Relaxed structures from a DFT study of H2S adsorbed on hydroxylated monoclinic HfO2(-111), with 2.3 terminal OH, 2.3 bridging OH and 2.3 H2O per nm²

They can include metastable forms and reference structures, such as a clean host or a free molecule. Learned potentials proposed many of the starting structures, and made any amorphous part.

A slab (H26Hf36O84S), relaxed in r2SCAN+rVV10 with the first 54 atoms held:
147
Lattice="11.8704 0 0 -4.9449 11.0328 0 0 0 28" pbc="T T F"
H 5.781 0.335 5.001
H 0.175 4.016 5.002
H 6.436 7.677 5
H 2.74 1.61 5.149
H 3.403 8.965 5.148
O 3.085 2.509 5.249
H 2.27 3.106 5.204
H 9.008 5.277 5.155
O -2.521 6.178 5.25
H 8.532 6.772 5.204
O 3.746 9.864 5.249
H 2.93 10.46 5.204
O 6.57 0.337 5.549
O 0.965 4.016 5.55
O 7.226 7.679 5.548
H 7.351 2.435 5.778
H 1.745 6.111 5.779
H -3.86 9.795 5.774
O 7.866 3.129 6.224
O 2.26 6.805 6.224
O -3.345 10.486 6.223
O 10.631 0.476 6.784
O 5.026 4.154 6.785
O -0.58 7.831 6.784
O 4.208 0.469 6.934
O -1.397 4.146 6.936
O 4.867 7.824 6.936
Hf 9.511 2.274 7.338
Hf 3.906 5.952 7.338
Hf -1.699 9.63 7.337
Hf 3.778 2.548 7.42
Hf -1.828 6.225 7.42
Hf 4.438 9.903 7.42
O 8.237 0.675 7.487
O 2.632 4.353 7.487
O -2.974 8.031 7.483
Hf 6.253 0.118 7.598
O 1.75 1.951 7.561
Hf 0.649 3.796 7.598
O 8.016 5.628 7.565
Hf 6.913 7.473 7.598
O 2.41 9.307 7.561
Hf 0.501 0.396 7.899
Hf 6.766 4.074 7.9
Hf 1.161 7.751 7.899
O 5.815 2.093 8.199
O 0.21 5.771 8.199
O 6.476 9.449 8.198
O -0.583 2.231 8.48
O 5.682 5.909 8.48
O 0.077 9.586 8.479
O 8.479 3.11 8.806
O 2.873 6.789 8.806
O -2.731 10.466 8.805
O 3.737 2.848 9.458
O -1.865 6.526 9.46
O 4.399 10.197 9.458
O 6.618 0.16 9.836
O 1.014 3.84 9.84
O 7.278 7.519 9.842
O 0.205 0.29 10.021
O 6.468 3.973 10.023
O 0.865 7.646 10.021
Hf 5.462 1.995 10.358
Hf -0.142 5.673 10.36
Hf 6.124 9.347 10.357
O 4.205 0.413 10.602
Hf -0.264 2.291 10.616
O -1.397 4.091 10.607
Hf 5.998 5.974 10.641
O 4.867 7.768 10.611
Hf 0.394 9.646 10.614
O 9.647 1.682 10.807
Hf 8.509 3.486 10.806
O 4.041 5.359 10.819
Hf 2.909 7.161 10.814
O -1.566 9.039 10.811
Hf -2.701 10.84 10.809
Hf 8.392 0.104 11.031
Hf 2.787 3.776 11.038
Hf -2.817 7.456 11.039
O 1.771 1.802 11.395
O 8.04 5.484 11.39
O 2.43 9.157 11.393
O 7.231 1.941 11.563
O 1.631 5.618 11.576
O -3.981 9.292 11.58
O 4.511 2.921 11.938
O -1.089 6.606 11.939
O 5.179 10.282 11.937
O -0.25 2.632 12.63
O 0.406 9.996 12.626
O 6.014 6.317 12.659
O 8.84 3.532 12.936
O -2.378 10.895 12.942
O 3.241 7.225 12.966
O 8.035 0.013 13.164
O 2.425 3.667 13.183
O -3.168 7.354 13.19
Hf 1.482 1.699 13.525
Hf 7.749 5.37 13.514
Hf 2.133 9.06 13.512
Hf 7.594 1.964 13.795
Hf 1.998 5.639 13.797
Hf -3.613 9.318 13.801
O 0.238 0.138 13.868
O 5.609 1.405 13.902
O 6.505 3.805 13.853
O 0.008 5.087 13.895
O 0.901 7.492 13.868
O 6.268 8.763 13.947
Hf 4.47 3.22 13.968
Hf -1.13 6.897 13.973
Hf 5.134 10.593 13.956
Hf -1.268 3.501 14.095
Hf -0.614 10.854 14.097
Hf 4.987 7.183 14.174
O 9.638 1.617 14.492
O 4.035 5.268 14.464
O -1.575 8.975 14.485
O 3.222 1.621 14.639
O -2.373 5.296 14.629
O 3.865 9.039 14.606
O 0.39 2.659 15.197
O 6.721 6.277 15.183
O 1.045 10.012 15.197
H 0.905 3.369 15.621
H 7.227 6.963 15.645
H 1.56 10.724 15.618
O 7.267 1.688 15.846
O 1.659 5.364 15.843
O -3.926 9.123 15.869
H 5.973 2.637 16.194
O 5.181 3.261 16.154
H 5.573 4.146 16.192
H 0.363 6.305 16.195
O -0.442 6.914 16.159
H 6.7 10.023 16.167
O 5.83 10.562 16.172
H 11.043 0.447 16.324
H -0.08 7.806 16.256
H 8.065 1.699 16.381
H 2.446 5.363 16.394
H -3.125 9.157 16.4
S 4.383 7.539 16.966
H 4.912 8.777 17.025
H 5.391 6.969 17.65

A slab (H26Hf36O84S), relaxed in r2SCAN+rVV10 with the first 54 atoms held:
147
Lattice="11.8704 0 0 -4.9449 11.0328 0 0 0 28" pbc="T T F"
H 5.781 0.335 5.001
H 0.175 4.016 5.002
H 6.436 7.677 5
H 2.74 1.61 5.149
H 3.403 8.965 5.148
O 3.085 2.509 5.249
H 2.27 3.106 5.204
H 9.008 5.277 5.155
O -2.521 6.178 5.25
H 8.532 6.772 5.204
O 3.746 9.864 5.249
H 2.93 10.46 5.204
O 6.57 0.337 5.549
O 0.965 4.016 5.55
O 7.226 7.679 5.548
H 7.351 2.435 5.778
H 1.745 6.111 5.779
H -3.86 9.795 5.774
O 7.866 3.129 6.224
O 2.26 6.805 6.224
O -3.345 10.486 6.223
O 10.631 0.476 6.784
O 5.026 4.154 6.785
O -0.58 7.831 6.784
O 4.208 0.469 6.934
O -1.397 4.146 6.936
O 4.867 7.824 6.936
Hf 9.511 2.274 7.338
Hf 3.906 5.952 7.338
Hf -1.699 9.63 7.337
Hf 3.778 2.548 7.42
Hf -1.828 6.225 7.42
Hf 4.438 9.903 7.42
O 8.237 0.675 7.487
O 2.632 4.353 7.487
O -2.974 8.031 7.483
Hf 6.253 0.118 7.598
O 1.75 1.951 7.561
Hf 0.649 3.796 7.598
O 8.016 5.628 7.565
Hf 6.913 7.473 7.598
O 2.41 9.307 7.561
Hf 0.501 0.396 7.899
Hf 6.766 4.074 7.9
Hf 1.161 7.751 7.899
O 5.815 2.093 8.199
O 0.21 5.771 8.199
O 6.476 9.449 8.198
O -0.583 2.231 8.48
O 5.682 5.909 8.48
O 0.077 9.586 8.479
O 8.479 3.11 8.806
O 2.873 6.789 8.806
O -2.731 10.466 8.805
O 3.741 2.848 9.46
O -1.866 6.521 9.458
O 4.397 10.204 9.459
O 6.62 0.161 9.84
O 1.013 3.842 9.842
O 7.278 7.516 9.836
O 0.203 0.295 10.023
O 6.47 3.968 10.022
O 0.865 7.646 10.021
Hf 5.464 1.994 10.36
Hf -0.142 5.67 10.358
Hf 6.121 9.351 10.357
O 4.208 0.413 10.603
Hf -0.268 2.297 10.64
O -1.399 4.092 10.609
Hf 5.999 5.969 10.614
O 4.864 7.768 10.602
Hf 0.396 9.647 10.616
O 9.646 1.682 10.819
Hf 8.514 3.482 10.815
O 4.04 5.359 10.812
Hf 2.904 7.161 10.809
O -1.563 9.038 10.807
Hf -2.702 10.842 10.805
Hf 8.392 0.1 11.04
Hf 2.788 3.777 11.039
Hf -2.818 7.461 11.03
O 1.774 1.807 11.386
O 8.036 5.48 11.393
O 2.432 9.156 11.396
O 7.236 1.94 11.576
O 1.624 5.614 11.582
O -3.979 9.297 11.563
O 4.515 2.92 11.942
O -1.086 6.607 11.936
O 5.17 10.277 11.939
O 6.01 6.32 12.626
O 0.415 9.995 12.63
O -0.251 2.641 12.658
O 3.227 7.215 12.942
O -2.369 10.89 12.933
O 8.848 3.547 12.967
O 2.44 3.677 13.188
O -3.176 7.368 13.164
O 3.085 11.024 13.19
Hf 1.484 1.691 13.509
Hf 7.739 5.384 13.51
Hf 2.144 9.052 13.522
Hf 7.609 1.966 13.803
Hf 1.987 5.638 13.804
Hf -3.617 9.32 13.794
O 0.241 0.126 13.858
O 5.622 1.411 13.921
O 6.502 3.819 13.855
O -0.001 5.088 13.941
O 0.901 7.49 13.869
O 6.269 8.759 13.901
Hf 4.477 3.22 13.973
Hf -1.137 6.915 13.956
Hf 5.133 10.575 13.97
Hf 4.99 7.177 14.097
Hf -0.609 10.858 14.094
Hf -1.277 3.506 14.176
O 9.649 1.589 14.461
O 4.024 5.301 14.494
O -1.573 8.978 14.484
O 3.235 1.619 14.625
O -2.4 5.36 14.605
O 3.88 8.975 14.638
O 0.478 2.61 15.174
O 6.652 6.335 15.198
O 1.041 9.998 15.202
H 1.01 3.302 15.6
H 7.163 7.057 15.609
H 1.56 10.69 15.646
O -3.943 9.026 15.843
O 7.306 1.776 15.859
O 1.656 5.386 15.875
H 5.984 2.681 16.207
O 5.163 3.266 16.16
H 5.497 4.17 16.245
H 0.395 6.385 16.179
O -0.441 6.951 16.165
H -0.126 7.864 16.246
H 6.627 9.968 16.195
O 5.825 10.579 16.157
H 11.135 0.437 16.26
H 8.103 1.73 16.394
H 2.463 5.41 16.398
H -3.145 9.037 16.379
S -1.55 3.729 17.057
H -0.373 4.385 17.102
H 9.621 4.877 17.069

A slab (H26Hf36O84S), relaxed in r2SCAN+rVV10 with the first 54 atoms held:
147
Lattice="11.8704 0 0 -4.9449 11.0328 0 0 0 28" pbc="T T F"
H 5.781 0.335 5.001
H 0.175 4.016 5.002
H 6.436 7.677 5
H 2.74 1.61 5.149
H 3.403 8.965 5.148
O 3.085 2.509 5.249
H 2.27 3.106 5.204
H 9.008 5.277 5.155
O -2.521 6.178 5.25
H 8.532 6.772 5.204
O 3.746 9.864 5.249
H 2.93 10.46 5.204
O 6.57 0.337 5.549
O 0.965 4.016 5.55
O 7.226 7.679 5.548
H 7.351 2.435 5.778
H 1.745 6.111 5.779
H -3.86 9.795 5.774
O 7.866 3.129 6.224
O 2.26 6.805 6.224
O -3.345 10.486 6.223
O 10.631 0.476 6.784
O 5.026 4.154 6.785
O -0.58 7.831 6.784
O 4.208 0.469 6.934
O -1.397 4.146 6.936
O 4.867 7.824 6.936
Hf 9.511 2.274 7.338
Hf 3.906 5.952 7.338
Hf -1.699 9.63 7.337
Hf 3.778 2.548 7.42
Hf -1.828 6.225 7.42
Hf 4.438 9.903 7.42
O 8.237 0.675 7.487
O 2.632 4.353 7.487
O -2.974 8.031 7.483
Hf 6.253 0.118 7.598
O 1.75 1.951 7.561
Hf 0.649 3.796 7.598
O 8.016 5.628 7.565
Hf 6.913 7.473 7.598
O 2.41 9.307 7.561
Hf 0.501 0.396 7.899
Hf 6.766 4.074 7.9
Hf 1.161 7.751 7.899
O 5.815 2.093 8.199
O 0.21 5.771 8.199
O 6.476 9.449 8.198
O -0.583 2.231 8.48
O 5.682 5.909 8.48
O 0.077 9.586 8.479
O 8.479 3.11 8.806
O 2.873 6.789 8.806
O -2.731 10.466 8.805
O 3.746 2.862 9.46
O -1.862 6.539 9.456
O 4.402 10.216 9.461
O 6.623 0.168 9.838
O 1.018 3.838 9.838
O 7.281 7.523 9.836
O 0.205 0.295 10.022
O 6.469 3.97 10.025
O 0.865 7.652 10.023
Hf 5.464 1.994 10.361
Hf -0.143 5.673 10.358
Hf 6.121 9.352 10.357
O 4.202 0.412 10.568
Hf -0.264 2.296 10.617
O -1.402 4.092 10.587
Hf 6.002 5.974 10.617
O 4.86 7.771 10.579
Hf 0.397 9.656 10.619
O 9.649 1.687 10.828
Hf 8.509 3.488 10.81
O 4.051 5.358 10.842
Hf 2.904 7.169 10.808
O -1.554 9.042 10.842
Hf -2.697 10.846 10.81
Hf 8.391 0.107 11.046
Hf 2.79 3.774 11.041
Hf -2.818 7.46 11.037
O 1.772 1.808 11.392
O 8.04 5.489 11.386
O 2.427 9.171 11.392
O 7.232 1.94 11.583
O 1.632 5.615 11.564
O -3.976 9.301 11.573
O -1.108 6.579 11.936
O 5.165 10.268 11.944
O 4.492 2.862 11.957
O -0.228 2.677 12.626
O 6.045 6.389 12.615
O 0.445 10.095 12.631
O 8.852 3.56 12.94
O 3.243 7.246 12.933
O -2.355 10.92 12.943
O 8.043 0.021 13.209
O 2.438 3.69 13.196
O -3.171 7.366 13.189
Hf 1.499 1.713 13.521
Hf 7.752 5.395 13.509
Hf 2.148 9.069 13.52
O 6.472 3.85 13.705
O 0.886 7.499 13.749
O 0.242 0.158 13.836
Hf 7.617 2.007 13.812
Hf 1.997 5.665 13.787
Hf -3.602 9.343 13.797
O 0.017 5.104 13.939
O 6.281 8.787 13.939
Hf 4.485 3.25 13.984
Hf -1.132 6.917 13.966
Hf 5.141 10.596 13.971
O 5.67 1.44 14.098
Hf -1.256 3.517 14.095
Hf 5 7.202 14.086
Hf -0.592 10.873 14.121
O 4.042 5.324 14.449
O 9.664 1.622 14.463
O -1.575 8.994 14.454
O 3.235 1.636 14.638
O -2.38 5.315 14.635
O 3.879 8.993 14.646
O 0.392 2.65 15.202
O 6.636 6.308 15.196
O 0.989 9.87 15.182
H 0.911 3.333 15.658
H 7.16 6.98 15.662
O 1.706 5.528 15.846
O 7.48 2.356 15.876
O -3.917 9.152 15.855
H 1.476 10.169 15.977
O 5.186 3.481 16.128
O -0.406 7.035 16.115
H 6.098 3.041 16.182
H 5.376 4.431 16.167
H 0.409 6.441 16.18
H -0.059 7.941 16.152
H 6.666 10.025 16.188
O 5.831 10.608 16.157
H 11.093 0.481 16.284
H 8.289 2.565 16.349
H 2.496 5.531 16.392
H -3.132 9.157 16.409
H 7.44 0.832 17.089
H 3.758 10.386 17.203
S 2.61 10.724 17.823

A slab (H26Hf36O84S), relaxed in r2SCAN+rVV10 with the first 54 atoms held:
147
Lattice="11.8704 0 0 -4.9449 11.0328 0 0 0 28" pbc="T T F"
H 5.781 0.335 5.001
H 0.175 4.016 5.002
H 6.436 7.677 5
H 2.74 1.61 5.149
H 3.403 8.965 5.148
O 3.085 2.509 5.249
H 2.27 3.106 5.204
H 9.008 5.277 5.155
O -2.521 6.178 5.25
H 8.532 6.772 5.204
O 3.746 9.864 5.249
H 2.93 10.46 5.204
O 6.57 0.337 5.549
O 0.965 4.016 5.55
O 7.226 7.679 5.548
H 7.351 2.435 5.778
H 1.745 6.111 5.779
H -3.86 9.795 5.774
O 7.866 3.129 6.224
O 2.26 6.805 6.224
O -3.345 10.486 6.223
O 10.631 0.476 6.784
O 5.026 4.154 6.785
O -0.58 7.831 6.784
O 4.208 0.469 6.934
O -1.397 4.146 6.936
O 4.867 7.824 6.936
Hf 9.511 2.274 7.338
Hf 3.906 5.952 7.338
Hf -1.699 9.63 7.337
Hf 3.778 2.548 7.42
Hf -1.828 6.225 7.42
Hf 4.438 9.903 7.42
O 8.237 0.675 7.487
O 2.632 4.353 7.487
O -2.974 8.031 7.483
Hf 6.253 0.118 7.598
O 1.75 1.951 7.561
Hf 0.649 3.796 7.598
O 8.016 5.628 7.565
Hf 6.913 7.473 7.598
O 2.41 9.307 7.561
Hf 0.501 0.396 7.899
Hf 6.766 4.074 7.9
Hf 1.161 7.751 7.899
O 5.815 2.093 8.199
O 0.21 5.771 8.199
O 6.476 9.449 8.198
O -0.583 2.231 8.48
O 5.682 5.909 8.48
O 0.077 9.586 8.479
O 8.479 3.11 8.806
O 2.873 6.789 8.806
O -2.731 10.466 8.805
O 3.747 2.851 9.458
O -1.876 6.505 9.457
O 4.398 10.209 9.456
O 6.624 0.175 9.85
O 1.009 3.838 9.84
O 7.272 7.51 9.832
O 0.199 0.292 10.022
O 6.47 3.969 10.017
O 0.86 7.642 10.019
Hf 5.464 2.001 10.363
Hf -0.146 5.67 10.361
Hf 6.119 9.346 10.353
O 4.211 0.413 10.594
Hf -0.259 2.289 10.644
O -1.392 4.085 10.633
Hf 5.99 5.967 10.607
O 4.858 7.764 10.605
Hf 0.397 9.649 10.612
O 9.65 1.692 10.84
Hf 8.525 3.494 10.818
O 4.032 5.357 10.808
Hf 2.895 7.154 10.811
O -1.56 9.031 10.797
Hf -2.698 10.835 10.799
Hf 8.395 0.103 11.041
Hf 2.782 3.775 11.037
Hf -2.82 7.46 11.025
O 1.792 1.8 11.362
O 8.012 5.478 11.397
O 2.432 9.152 11.381
O 7.258 1.974 11.59
O 1.608 5.604 11.582
O -3.978 9.292 11.551
O 4.508 2.919 11.94
O -1.094 6.603 11.939
O 5.161 10.263 11.926
O 5.986 6.309 12.631
O 0.41 9.995 12.62
O -0.22 2.588 12.671
O 3.197 7.201 12.943
O -2.354 10.879 12.922
O 8.89 3.661 13.074
O -3.174 7.362 13.143
O 2.42 3.668 13.181
O 3.059 11.01 13.17
Hf 1.517 1.655 13.489
Hf 7.671 5.414 13.511
Hf 2.141 9.056 13.505
O 0.242 0.096 13.812
Hf 7.615 1.974 13.803
O 6.489 3.824 13.826
Hf 1.95 5.622 13.814
O 0.876 7.496 13.812
Hf -3.629 9.315 13.795
O 5.634 1.412 13.901
O 6.263 8.73 13.89
Hf 4.468 3.225 13.974
O -0.1 5.097 14.009
Hf -1.118 6.99 13.961
Hf 5.131 10.553 13.955
Hf 4.95 7.178 14.105
Hf -0.594 10.869 14.092
Hf -1.218 3.396 14.23
O 9.641 1.532 14.36
O 3.999 5.284 14.468
O -1.574 8.992 14.476
O 3.253 1.608 14.621
O 3.867 8.963 14.628
O 9.306 5.642 14.849
O 0.536 2.523 15.139
O 6.572 6.322 15.211
O 1.042 9.989 15.191
H 9.391 5.185 15.731
H 7.107 7.006 15.651
H 1.569 10.664 15.651
O 7.298 1.758 15.838
H 0.971 3.044 15.822
O -3.946 9.076 15.837
O 1.686 5.566 15.867
O 5.171 3.239 16.137
O 5.777 10.582 16.135
H 5.995 2.646 16.173
H 0.398 6.444 16.196
O -0.439 7.014 16.15
H 6.617 10.031 16.199
H 5.505 4.135 16.283
H -0.131 7.922 16.276
H 10.966 0.459 16.357
H 8.051 1.837 16.435
H 2.482 5.569 16.404
H -3.159 9.064 16.389
S 9.952 3.51 16.802
H -0.91 4.281 17.249
